Relaxed structures from a DFT study of the C54 TiSi2(001) / 3.4 O atoms per nm² / C54 TiSi2(001) junction

They can include metastable forms and reference structures, such as a clean host or a free molecule. Learned potentials proposed many of the starting structures, and made any amorphous part.

The stack (2 O, 60 Si and 30 Ti atoms), relaxed in r2SCAN under constraints:
92
Lattice="8.2279 0 0 -4.114 7.1682 0 0 0 33" pbc="T T F"
Ti 2.057 1.195 6.5
Si 4.834 1.195 6.5
Si 7.508 1.195 6.5
Ti -2.057 3.584 6.5
Si 0.72 3.584 6.5
Si 3.394 3.584 6.5
Si -3.394 5.973 6.5
Si -0.72 5.973 6.5
Ti 2.057 5.973 6.5
Ti 0 0 8.63
Si 2.777 0 8.63
Si 5.451 0 8.63
Si -1.337 2.389 8.63
Si 1.337 2.389 8.63
Ti 4.114 2.389 8.63
Ti 0 4.779 8.63
Si 2.777 4.779 8.63
Si 5.451 4.779 8.63
Si 0.744 1.192 10.78
Si 3.378 1.189 10.787
Ti 6.176 1.193 10.759
Si -0.729 3.579 10.777
Ti 2.06 3.577 10.76
Si 4.849 3.588 10.794
Ti -2.054 5.974 10.768
Si 0.736 5.977 10.772
Si 3.382 5.966 10.785
Ti 4.125 0.002 12.922
Si 6.924 0.035 12.905
Ti -0.001 2.38 12.919
Si 2.778 2.403 12.931
Si 5.448 2.36 12.911
Si -1.344 4.781 12.91
Si 1.333 4.763 12.879
Si -2.776 7.15 12.932
Ti 4.104 4.778 12.954
Ti 6.196 3.535 15.035
Si 0.742 3.583 15.007
Si -0.667 5.912 15.024
Ti 2.059 5.969 14.981
Si -0.646 1.132 15.113
Ti 2.08 1.162 15.095
Si 4.81 1.254 15.096
Si 3.508 3.447 15.083
Si -3.409 6.001 15.11
O 2.118 5.383 16.982
Si -0.526 3.315 17.081
Si 0.628 6.346 17.13
Si 3.424 1.177 17.345
Ti 6.174 1.334 17.347
Ti 2.143 3.451 17.317
Si 4.876 3.664 17.304
Ti -2.066 6.011 17.335
Si 3.573 6.292 17.26
Si 0.766 1.267 17.358
O -0.221 4.925 17.694
Ti -0.027 0.047 19.513
Si 5.403 0.043 19.489
Si 2.794 0.075 19.549
Si 1.272 2.416 19.53
Si -1.324 2.48 19.517
Ti 4.077 2.451 19.477
Si 5.392 4.793 19.512
Ti -0.019 4.841 19.679
Si 2.832 4.818 19.654
Ti 2.018 1.235 21.692
Si 7.443 1.237 21.675
Si 4.816 1.261 21.661
Ti -2.07 3.637 21.696
Si 0.711 3.607 21.736
Si 3.363 3.613 21.691
Si -3.423 6.014 21.674
Si -0.778 6.042 21.728
Ti 2.008 6.027 21.717
Si 1.304 0.048 23.847
Ti 4.081 0.048 23.847
Si 6.858 0.048 23.847
Ti -0.033 2.437 23.847
Si 2.744 2.437 23.847
Si 5.418 2.437 23.847
Si -1.37 4.826 23.847
Si 1.304 4.826 23.847
Ti 4.081 4.826 23.847
Si 0.687 1.242 25.978
Si 3.361 1.242 25.978
Ti 6.138 1.242 25.978
Si -0.753 3.632 25.978
Ti 2.024 3.632 25.978
Si 4.801 3.632 25.978
Ti -2.09 6.021 25.978
Si 0.687 6.021 25.978
Si 3.361 6.021 25.978

The stack (2 O, 60 Si and 30 Ti atoms), relaxed in r2SCAN under constraints:
92
Lattice="8.2279 0 0 -4.114 7.1682 0 0 0 33" pbc="T T F"
Ti 2.057 1.195 6.5
Si 4.834 1.195 6.5
Si 7.508 1.195 6.5
Ti -2.057 3.584 6.5
Si 0.72 3.584 6.5
Si 3.394 3.584 6.5
Si -3.394 5.973 6.5
Si -0.72 5.973 6.5
Ti 2.057 5.973 6.5
Ti 0 0 8.63
Si 2.777 0 8.63
Si 5.451 0 8.63
Si -1.337 2.389 8.63
Si 1.337 2.389 8.63
Ti 4.114 2.389 8.63
Ti 0 4.779 8.63
Si 2.777 4.779 8.63
Si 5.451 4.779 8.63
Si 0.729 1.188 10.772
Si 3.386 1.201 10.772
Ti 6.171 1.195 10.772
Si -0.731 3.584 10.778
Ti 2.051 3.593 10.761
Si 4.832 3.595 10.784
Ti -2.05 5.965 10.761
Si 0.732 5.973 10.778
Si 3.397 5.962 10.784
Ti 4.093 0 12.905
Ti 0.021 2.389 12.905
Si 2.79 2.418 12.865
Si 5.472 2.408 12.894
Si -1.31 4.776 12.911
Si 1.31 4.78 12.911
Si -2.79 7.139 12.865
Si 2.756 7.149 12.894
Ti 4.114 4.778 12.963
Ti 2.058 1.194 14.923
Si 4.83 1.236 14.982
Si 7.514 1.153 14.983
Ti 2.075 5.947 15.049
Si 0.767 3.595 15.073
Si 3.347 3.591 15.119
Ti 6.154 3.609 15.05
Si -3.346 5.966 15.12
Si -0.765 5.96 15.072
O 2.059 1.193 16.919
Si -1.102 2.473 16.967
Si 1.102 7.083 16.964
Ti -0.001 0.038 17.313
Ti 4.115 2.351 17.313
Ti 0.001 4.779 17.311
Si 2.787 4.775 17.303
Si 5.441 4.782 17.303
Si 1.105 2.476 17.641
Si -1.103 7.081 17.645
O 6.175 1.189 17.697
Si -0.765 3.596 19.548
Si 4.881 3.593 19.503
Si 0.768 5.958 19.549
Si 3.349 5.962 19.504
Si 0.715 1.155 19.633
Si 3.402 1.233 19.634
Ti 2.078 3.609 19.559
Ti -2.075 5.946 19.56
Ti 6.173 1.193 19.691
Ti -0.022 2.39 21.712
Si 2.758 2.401 21.714
Si 5.435 2.42 21.739
Si -1.307 4.778 21.699
Si 1.31 4.777 21.699
Ti 4.115 4.777 21.666
Si 2.795 7.135 21.739
Si -2.756 7.154 21.714
Ti 0.025 7.165 21.713
Ti 2.058 1.193 23.858
Si 4.835 1.193 23.858
Si 7.509 1.193 23.858
Ti -2.056 3.582 23.858
Si 0.721 3.582 23.858
Si 3.395 3.582 23.858
Si -3.393 5.972 23.858
Si -0.718 5.972 23.858
Ti 2.058 5.972 23.858
Si -1.336 2.388 25.988
Si 1.338 2.388 25.988
Ti 4.115 2.388 25.988
Ti 0.001 4.777 25.988
Si 2.778 4.777 25.988
Si 5.452 4.777 25.988
Ti -4.112 7.167 25.988
Si -1.336 7.167 25.988
Si 1.338 7.167 25.988

The stack (2 O, 58 Si and 29 Ti atoms), relaxed in r2SCAN under constraints:
89
Lattice="8.2279 0 0 -4.114 7.1682 0 0 0 33" pbc="T T F"
Ti 2.057 1.195 6.5
Si 4.834 1.195 6.5
Si 7.508 1.195 6.5
Ti -2.057 3.584 6.5
Si 0.72 3.584 6.5
Si 3.394 3.584 6.5
Si -3.394 5.973 6.5
Si -0.72 5.973 6.5
Ti 2.057 5.973 6.5
Ti 0 0 8.63
Si 2.777 0 8.63
Si 5.451 0 8.63
Si -1.337 2.389 8.63
Si 1.337 2.389 8.63
Ti 4.114 2.389 8.63
Ti 0 4.779 8.63
Si 2.777 4.779 8.63
Si 5.451 4.779 8.63
Si 0.736 1.191 10.779
Si 3.38 1.195 10.781
Ti 6.168 1.196 10.775
Si -0.736 3.581 10.768
Ti 2.054 3.581 10.76
Si 4.846 3.58 10.786
Ti -2.06 5.978 10.782
Si 0.724 5.98 10.768
Si 3.385 5.968 10.767
Ti -0.001 2.399 12.903
Si 2.766 2.395 12.905
Si 5.448 2.389 12.937
Si -1.295 4.787 12.918
Si 1.347 4.781 12.882
Ti 4.127 4.789 12.914
Si 2.786 7.139 12.883
Ti 0.006 7.167 12.923
Si 1.317 0.024 12.954
Si 7.396 1.169 15.021
Si 3.531 3.518 14.997
Si 0.737 3.664 15.014
Si 4.755 1.252 15.073
Ti -1.947 3.571 15.116
Si -3.245 5.882 15.077
Si -0.771 5.994 15.066
Ti 2.049 5.952 15.067
Ti 2.059 1.27 15.197
Si 3.891 6.817 17.002
O 2.088 1.666 17.139
Si 5.809 1.796 17.126
Ti 2.187 3.801 17.11
Si 4.749 4.169 17.105
Si -0.35 4.743 17.062
O 2.395 5.954 17.101
Ti 0.061 2.228 17.154
Ti 2.08 1.264 19.048
Ti -1.952 3.598 19.095
Ti 2.095 5.94 19.147
Si -3.275 5.96 19.123
Si -0.717 6.068 19.12
Si 4.819 1.046 19.176
Si 7.509 1.142 19.235
Si 0.744 3.625 19.215
Si 3.54 3.698 19.238
Si 2.813 0.01 21.31
Si -1.305 2.383 21.295
Si 1.39 2.393 21.295
Ti 4.16 2.38 21.285
Ti 0.024 4.799 21.293
Si 2.816 4.771 21.326
Si 5.481 4.784 21.287
Ti -4.062 7.148 21.324
Si 1.374 7.161 21.329
Si 0.757 1.196 23.461
Si 3.431 1.196 23.461
Ti 6.208 1.196 23.461
Si -0.683 3.586 23.461
Ti 2.094 3.586 23.461
Si 4.871 3.586 23.461
Ti -2.02 5.975 23.461
Si 0.757 5.975 23.461
Si 3.431 5.975 23.461
Si 1.374 0.002 25.591
Ti 4.151 0.002 25.591
Si 6.928 0.002 25.591
Ti 0.037 2.391 25.591
Si 2.814 2.391 25.591
Si 5.488 2.391 25.591
Si -1.3 4.78 25.591
Si 1.374 4.78 25.591
Ti 4.151 4.78 25.591

One of the parted halves (2 O, 29 Si and 15 Ti atoms), relaxed in r2SCAN with the first 18 atoms held:
46
Lattice="8.2279 0 0 -4.114 7.1682 0 0 0 33" pbc="T T F"
Ti 1.986 1.248 23.739
Si 4.763 1.248 23.739
Si 7.437 1.248 23.739
Si 0.649 3.638 23.739
Si 3.323 3.638 23.739
Ti 6.1 3.638 23.739
Si -0.791 6.027 23.739
Ti 1.986 6.027 23.739
Si 4.763 6.027 23.739
Si 2.706 0.053 25.869
Si 5.38 0.053 25.869
Ti 8.157 0.053 25.869
Si 1.266 2.443 25.869
Ti 4.043 2.443 25.869
Si 6.82 2.443 25.869
Ti -0.071 4.832 25.869
Si 2.706 4.832 25.869
Si 5.38 4.832 25.869
O 4.372 3.856 16.171
O -2.582 6.448 16.229
Si 5.629 0.665 16.719
Ti -2.515 4.652 17.031
Si -1.088 2.484 17.142
Ti -0.032 0.091 17.29
Ti 3.925 2.438 17.275
Si 2.591 0.112 17.369
Si 1.303 2.278 17.459
Si 1.97 5.784 17.757
Ti 6.096 1.214 19.355
Si -0.799 3.692 19.351
Ti 1.996 3.654 19.441
Si 4.771 3.7 19.354
Si 0.649 1.243 19.501
Si 3.367 1.287 19.524
Si 0.453 5.868 19.524
Ti -2.127 6.041 19.545
Si 3.525 6.045 19.482
Si 5.384 2.461 21.519
Ti 4.052 0.046 21.614
Si 6.793 0.04 21.55
Si 1.265 0.073 21.627
Ti -0.092 2.454 21.595
Si 2.692 2.463 21.592
Si -1.39 4.799 21.603
Si 1.264 4.831 21.589
Ti 4.049 4.826 21.587

One of the parted halves (1 O, 30 Si and 15 Ti atoms), relaxed in r2SCAN with the first 18 atoms held:
46
Lattice="8.2279 0 0 -4.114 7.1682 0 0 0 33" pbc="T T F"
Ti 2.057 1.195 6.5
Si 4.834 1.195 6.5
Si 7.508 1.195 6.5
Ti -2.057 3.584 6.5
Si 0.72 3.584 6.5
Si 3.394 3.584 6.5
Si -3.394 5.973 6.5
Si -0.72 5.973 6.5
Ti 2.057 5.973 6.5
Ti 0 0 8.63
Si 2.777 0 8.63
Si 5.451 0 8.63
Si -1.337 2.389 8.63
Si 1.337 2.389 8.63
Ti 4.114 2.389 8.63
Ti 0 4.779 8.63
Si 2.777 4.779 8.63
Si 5.451 4.779 8.63
Si 0.728 1.195 10.752
Si 3.395 1.183 10.766
Ti 6.171 1.199 10.781
Si -0.735 3.586 10.753
Ti 2.054 3.582 10.769
Si 4.832 3.598 10.786
Ti -2.054 5.975 10.758
Si 0.748 5.971 10.783
Si 3.374 5.966 10.792
Si 1.331 0.01 12.869
Si 6.908 0.02 12.936
Ti -0.013 2.388 12.88
Si 2.778 2.372 12.873
Si 5.443 2.407 12.924
Si -1.332 4.778 12.87
Si 1.332 4.751 12.935
Ti 0.018 7.167 12.926
Ti 4.108 4.775 12.975
Ti 2.103 1.174 14.996
Si 5.066 1.179 15.013
Ti -1.998 3.621 15.015
Si 3.122 3.554 15.011
Si -0.682 5.831 14.998
Ti 2.079 5.965 15.048
Si -3.29 6.117 15.017
Si -0.627 1.228 15.104
Si 0.664 3.514 15.096
O 3.909 2.214 15.882

One of the parted halves (1 O, 30 Si and 15 Ti atoms), relaxed in r2SCAN with the first 18 atoms held:
46
Lattice="8.2279 0 0 -4.114 7.1682 0 0 0 33" pbc="T T F"
Ti 1.986 1.248 23.739
Si 4.763 1.248 23.739
Si 7.437 1.248 23.739
Si 0.649 3.638 23.739
Si 3.323 3.638 23.739
Ti 6.1 3.638 23.739
Si -0.791 6.027 23.739
Ti 1.986 6.027 23.739
Si 4.763 6.027 23.739
Si 2.706 0.053 25.869
Si 5.38 0.053 25.869
Ti 8.157 0.053 25.869
Si 1.266 2.443 25.869
Ti 4.043 2.443 25.869
Si 6.82 2.443 25.869
Ti -0.071 4.832 25.869
Si 2.706 4.832 25.869
Si 5.38 4.832 25.869
O -0.124 2.136 16.432
Si 5.248 0.075 17.348
Ti 4.009 2.476 17.321
Si 5.37 4.895 17.286
Si 2.772 4.969 17.338
Si -1.476 7.166 17.276
Ti 8.103 0.077 17.362
Si 1.377 2.155 17.387
Si 6.673 2.615 17.372
Ti -0.085 4.929 17.351
Si 3.326 1.231 19.438
Si -0.75 3.64 19.449
Ti 1.981 3.637 19.396
Si 4.762 3.659 19.445
Si 0.61 1.229 19.497
Ti 6.102 1.253 19.455
Ti -2.113 6.018 19.49
Si 0.665 6.05 19.474
Si 3.314 6.022 19.487
Si 1.256 0.049 21.609
Ti 4.03 0.058 21.6
Si 6.826 0.062 21.609
Ti -0.078 2.446 21.607
Si 2.716 2.45 21.575
Si 5.356 2.448 21.59
Si -1.386 4.824 21.602
Si 1.257 4.819 21.588
Ti 4.052 4.832 21.601

One of the parted halves (1 O, 36 Si and 18 Ti atoms), relaxed in r2SCAN with the first 18 atoms held:
55
Lattice="8.2279 0 0 -4.114 7.1682 0 0 0 33" pbc="T T F"
Ti 2.057 1.195 6.5
Si 4.834 1.195 6.5
Si 7.508 1.195 6.5
Ti -2.057 3.584 6.5
Si 0.72 3.584 6.5
Si 3.394 3.584 6.5
Si -3.394 5.973 6.5
Si -0.72 5.973 6.5
Ti 2.057 5.973 6.5
Ti 0 0 8.63
Si 2.777 0 8.63
Si 5.451 0 8.63
Si -1.337 2.389 8.63
Si 1.337 2.389 8.63
Ti 4.114 2.389 8.63
Ti 0 4.779 8.63
Si 2.777 4.779 8.63
Si 5.451 4.779 8.63
Si 0.723 1.191 10.768
Si 3.393 1.198 10.783
Ti 6.169 1.201 10.769
Si -0.725 3.59 10.775
Ti 2.059 3.58 10.768
Si 4.839 3.578 10.78
Ti -2.056 5.97 10.772
Si 0.717 5.974 10.773
Si 3.396 5.976 10.769
Si 1.346 0.016 12.883
Ti 0.003 2.387 12.884
Si 2.795 2.387 12.904
Si 5.438 2.4 12.914
Si -1.348 4.761 12.905
Si 1.329 4.781 12.869
Ti 4.108 4.781 12.895
Ti 0 7.163 12.91
Si 2.774 7.164 12.867
Ti 2.071 1.195 15.044
Si 7.5 1.183 14.993
Si 0.725 3.588 14.995
Si -3.394 5.992 14.997
Ti 2.042 5.977 14.997
Si 4.85 1.175 15.068
Si 3.388 3.612 15.068
Ti 6.166 3.588 15.093
Si -0.73 5.956 15.052
Ti 0.052 0.022 17.121
Si 3.008 0.022 17.137
Si -1.238 2.243 17.137
Si 1.376 2.529 17.113
Ti 0.058 4.742 17.143
Si 5.182 4.81 17.132
Ti 4.142 2.404 17.186
Si 2.718 4.864 17.212
Si 1.436 7.134 17.225
O -2.265 6.154 18.007

One of the parted halves (1 O, 24 Si and 12 Ti atoms), relaxed in r2SCAN with the first 18 atoms held:
37
Lattice="8.2279 0 0 -4.114 7.1682 0 0 0 33" pbc="T T F"
Ti 1.986 1.248 23.739
Si 4.763 1.248 23.739
Si 7.437 1.248 23.739
Si 0.649 3.638 23.739
Si 3.323 3.638 23.739
Ti 6.1 3.638 23.739
Si -0.791 6.027 23.739
Ti 1.986 6.027 23.739
Si 4.763 6.027 23.739
Si 2.706 0.053 25.869
Si 5.38 0.053 25.869
Ti 8.157 0.053 25.869
Si 1.266 2.443 25.869
Ti 4.043 2.443 25.869
Si 6.82 2.443 25.869
Ti -0.071 4.832 25.869
Si 2.706 4.832 25.869
Si 5.38 4.832 25.869
O 0.11 4.674 18.63
Ti 6.067 1.241 19.446
Si 4.65 3.691 19.383
Si 3.388 5.928 19.385
Si 0.608 1.09 19.507
Si 3.218 1.4 19.486
Si -1.045 3.63 19.496
Ti 1.923 3.618 19.498
Si 0.924 6.001 19.498
Ti -2.178 6.059 19.482
Si 6.825 0.017 21.55
Ti 4.047 0.056 21.532
Si 1.252 0.053 21.618
Ti -0.092 2.439 21.57
Si 2.713 2.453 21.618
Si 5.356 2.476 21.556
Si -1.405 4.849 21.577
Si 1.263 4.819 21.618
Ti 4.05 4.832 21.615

One of the parted halves (31 Si and 15 Ti atoms), relaxed in r2SCAN with the first 18 atoms held:
46
Lattice="8.2279 0 0 -4.114 7.1682 0 0 0 33" pbc="T T F"
Ti 2.057 1.195 6.5
Si 4.834 1.195 6.5
Si 7.508 1.195 6.5
Ti -2.057 3.584 6.5
Si 0.72 3.584 6.5
Si 3.394 3.584 6.5
Si -3.394 5.973 6.5
Si -0.72 5.973 6.5
Ti 2.057 5.973 6.5
Ti 0 0 8.63
Si 2.777 0 8.63
Si 5.451 0 8.63
Si -1.337 2.389 8.63
Si 1.337 2.389 8.63
Ti 4.114 2.389 8.63
Ti 0 4.779 8.63
Si 2.777 4.779 8.63
Si 5.451 4.779 8.63
Si 0.737 1.19 10.792
Si 3.383 1.191 10.775
Ti 6.169 1.203 10.763
Si -0.737 3.588 10.791
Ti 2.059 3.575 10.763
Si 4.844 3.588 10.775
Ti -2.057 5.974 10.776
Si 0.722 5.984 10.764
Si 3.392 5.964 10.764
Ti 4.115 0.005 12.936
Si 6.884 0.011 12.853
Ti 0 2.39 12.939
Si 2.753 2.38 12.909
Si 5.475 2.399 12.908
Si -1.356 4.797 12.942
Si 1.344 4.768 12.853
Ti 4.113 4.774 12.936
Si -2.758 7.15 12.942
Si 7.407 1.073 14.99
Si 4.893 1.3 15.028
Si 3.337 3.479 15.028
Si 0.823 3.706 14.99
Ti 2.057 5.974 14.957
Ti 2.104 1.125 15.087
Ti 6.125 3.653 15.086
Si -0.592 5.875 15.06
Si 4.706 6.072 15.061
Si -2.057 5.974 16.822

One of the parted halves (2 O, 29 Si and 15 Ti atoms), relaxed in r2SCAN with the first 18 atoms held:
46
Lattice="8.2279 0 0 -4.114 7.1682 0 0 0 33" pbc="T T F"
Ti 1.986 1.248 23.739
Si 4.763 1.248 23.739
Si 7.437 1.248 23.739
Si 0.649 3.638 23.739
Si 3.323 3.638 23.739
Ti 6.1 3.638 23.739
Si -0.791 6.027 23.739
Ti 1.986 6.027 23.739
Si 4.763 6.027 23.739
Si 2.706 0.053 25.869
Si 5.38 0.053 25.869
Ti 8.157 0.053 25.869
Si 1.266 2.443 25.869
Ti 4.043 2.443 25.869
Si 6.82 2.443 25.869
Ti -0.071 4.832 25.869
Si 2.706 4.832 25.869
Si 5.38 4.832 25.869
Si 2.324 3.968 16.294
O 6.125 3.329 16.534
Si 1.216 2.196 17.178
Ti 4.402 2.685 17.304
Ti -0.659 4.865 17.321
O -2.353 5.902 17.347
Si 4.267 0.184 17.393
Si -1.165 2.241 17.41
Ti -3.853 7.027 17.435
Si 2.073 5.891 17.606
Ti 1.992 3.703 19.32
Ti 6.065 1.182 19.415
Si 0.744 1.298 19.434
Si 3.335 1.318 19.436
Ti -2.097 6.056 19.359
Si -0.842 3.58 19.465
Si 0.519 5.957 19.501
Si 4.723 3.62 19.563
Si 3.428 6.059 19.564
Si 1.254 0.045 21.586
Ti 4.037 0.065 21.6
Si 6.816 0.06 21.582
Ti -0.07 2.441 21.584
Si 5.388 2.435 21.592
Si 2.694 2.476 21.564
Si -1.395 4.833 21.596
Si 1.277 4.806 21.575
Ti 4.04 4.829 21.64

One of the parted halves (2 O, 29 Si and 15 Ti atoms), relaxed in r2SCAN with the first 18 atoms held:
46
Lattice="8.2279 0 0 -4.114 7.1682 0 0 0 33" pbc="T T F"
Ti 2.057 1.195 6.5
Si 4.834 1.195 6.5
Si 7.508 1.195 6.5
Ti -2.057 3.584 6.5
Si 0.72 3.584 6.5
Si 3.394 3.584 6.5
Si -3.394 5.973 6.5
Si -0.72 5.973 6.5
Ti 2.057 5.973 6.5
Ti 0 0 8.63
Si 2.777 0 8.63
Si 5.451 0 8.63
Si -1.337 2.389 8.63
Si 1.337 2.389 8.63
Ti 4.114 2.389 8.63
Ti 0 4.779 8.63
Si 2.777 4.779 8.63
Si 5.451 4.779 8.63
Si 3.399 1.195 10.748
Ti -2.045 5.979 10.745
Si 0.719 1.183 10.787
Ti 6.169 1.198 10.798
Si -0.75 3.604 10.798
Ti 2.051 3.574 10.759
Si 4.84 3.6 10.816
Si 0.75 5.958 10.757
Si 3.401 5.958 10.802
Si 6.942 0.038 12.948
Si 2.74 2.324 12.883
Ti -0.029 2.428 12.905
Si 1.379 4.771 12.885
Si -1.365 4.86 12.946
Si -2.773 7.138 12.861
Ti 0.034 7.161 12.851
Si 5.376 2.355 12.978
Ti 4.096 4.744 13.025
Ti 5.985 3.751 14.991
Si 0.548 3.871 15.008
Ti 2.247 5.938 14.97
Ti 1.801 1 15.07
Si 7.208 1.428 15.067
Si 2.932 3.248 15.07
Si -0.724 6.05 15.069
Si 4.767 1.064 15.153
O 3.999 4.547 15.275
O 0.106 0.584 15.942

One of the parted halves (31 Si and 15 Ti atoms), relaxed in r2SCAN with the first 18 atoms held:
46
Lattice="8.2279 0 0 -4.114 7.1682 0 0 0 33" pbc="T T F"
Ti 1.986 1.248 23.739
Si 4.763 1.248 23.739
Si 7.437 1.248 23.739
Si 0.649 3.638 23.739
Si 3.323 3.638 23.739
Ti 6.1 3.638 23.739
Si -0.791 6.027 23.739
Ti 1.986 6.027 23.739
Si 4.763 6.027 23.739
Si 2.706 0.053 25.869
Si 5.38 0.053 25.869
Ti 8.157 0.053 25.869
Si 1.266 2.443 25.869
Ti 4.043 2.443 25.869
Si 6.82 2.443 25.869
Ti -0.071 4.832 25.869
Si 2.706 4.832 25.869
Si 5.38 4.832 25.869
Si 4.041 0.051 15.546
Si 2.578 0.152 17.31
Ti 4.091 2.373 17.283
Si -1.35 2.55 17.342
Si 5.321 4.728 17.341
Ti -0.116 4.901 17.282
Si 1.394 7.122 17.308
Ti 8.157 0.053 17.413
Si 1.163 2.321 17.379
Si 2.807 4.953 17.379
Si 3.342 1.23 19.427
Ti 6.101 1.253 19.433
Ti 1.986 3.637 19.43
Ti -2.129 6.022 19.434
Si 0.63 6.045 19.427
Si 0.643 1.258 19.516
Si -0.766 3.647 19.461
Si 4.738 3.628 19.461
Si 3.329 6.016 19.516
Si 1.264 0.043 21.605
Ti 4.043 0.054 21.594
Si 6.822 0.063 21.605
Si 2.723 2.438 21.578
Si 5.369 2.439 21.594
Ti -0.073 2.452 21.606
Si -1.398 4.836 21.594
Si 1.249 4.836 21.578
Ti 4.045 4.823 21.606

One of the parted halves (30 Si and 15 Ti atoms), relaxed in r2SCAN with the first 18 atoms held:
45
Lattice="8.2279 0 0 -4.114 7.1682 0 0 0 33" pbc="T T F"
Ti 2.057 1.195 6.5
Si 4.834 1.195 6.5
Si 7.508 1.195 6.5
Ti -2.057 3.584 6.5
Si 0.72 3.584 6.5
Si 3.394 3.584 6.5
Si -3.394 5.973 6.5
Si -0.72 5.973 6.5
Ti 2.057 5.973 6.5
Ti 0 0 8.63
Si 2.777 0 8.63
Si 5.451 0 8.63
Si -1.337 2.389 8.63
Si 1.337 2.389 8.63
Ti 4.114 2.389 8.63
Ti 0 4.779 8.63
Si 2.777 4.779 8.63
Si 5.451 4.779 8.63
Si 0.729 1.203 10.772
Si 3.384 1.186 10.772
Ti 6.17 1.195 10.764
Si -0.728 3.574 10.771
Ti 2.057 3.584 10.765
Si 4.842 3.593 10.769
Ti -2.058 5.973 10.765
Si 0.727 5.984 10.772
Si 3.384 5.965 10.769
Ti 4.11 0 12.941
Ti 0 2.388 12.937
Si 2.773 2.389 12.894
Si 5.451 2.393 12.89
Si -1.342 4.775 12.891
Si 1.335 4.781 12.891
Ti 4.111 4.778 12.931
Si -2.778 7.167 12.894
Si 2.772 7.165 12.89
Si 7.465 1.109 15.028
Ti 2.054 1.194 15.021
Si 4.879 1.284 15.026
Si 3.353 3.513 15.033
Ti 6.169 3.582 15.025
Si 0.764 3.666 15.029
Si -0.777 5.887 15.029
Si -3.363 6.043 15.035
Ti 2.052 5.974 15.022

One of the parted halves (2 O, 30 Si and 15 Ti atoms), relaxed in r2SCAN with the first 18 atoms held:
47
Lattice="8.2279 0 0 -4.114 7.1682 0 0 0 33" pbc="T T F"
Ti 1.986 1.248 23.739
Si 4.763 1.248 23.739
Si 7.437 1.248 23.739
Si 0.649 3.638 23.739
Si 3.323 3.638 23.739
Ti 6.1 3.638 23.739
Si -0.791 6.027 23.739
Ti 1.986 6.027 23.739
Si 4.763 6.027 23.739
Si 2.706 0.053 25.869
Si 5.38 0.053 25.869
Ti 8.157 0.053 25.869
Si 1.266 2.443 25.869
Ti 4.043 2.443 25.869
Si 6.82 2.443 25.869
Ti -0.071 4.832 25.869
Si 2.706 4.832 25.869
Si 5.38 4.832 25.869
O -0.112 2.08 16.424
O 1.698 5.847 16.483
Si -2.767 4.944 17.22
Si 5.125 0.092 17.35
Ti 4.035 2.464 17.299
Si 2.927 4.873 17.341
Si -1.479 7.157 17.264
Ti -0.046 0.104 17.387
Si 1.402 2.186 17.379
Si -1.512 2.668 17.357
Ti -0.055 4.907 17.403
Si 3.323 1.233 19.431
Ti 6.098 1.244 19.424
Ti 1.984 3.635 19.42
Si 4.767 3.658 19.428
Si 0.633 1.243 19.504
Si -0.765 3.636 19.475
Ti -2.133 6.016 19.494
Si 0.65 6.042 19.502
Si 3.305 6.034 19.46
Si 1.249 0.052 21.613
Ti 4.032 0.06 21.604
Si 6.826 0.064 21.597
Ti -0.075 2.446 21.612
Si 5.353 2.443 21.578
Si 2.726 2.451 21.575
Si -1.393 4.824 21.608
Si 1.259 4.821 21.596
Ti 4.046 4.834 21.592
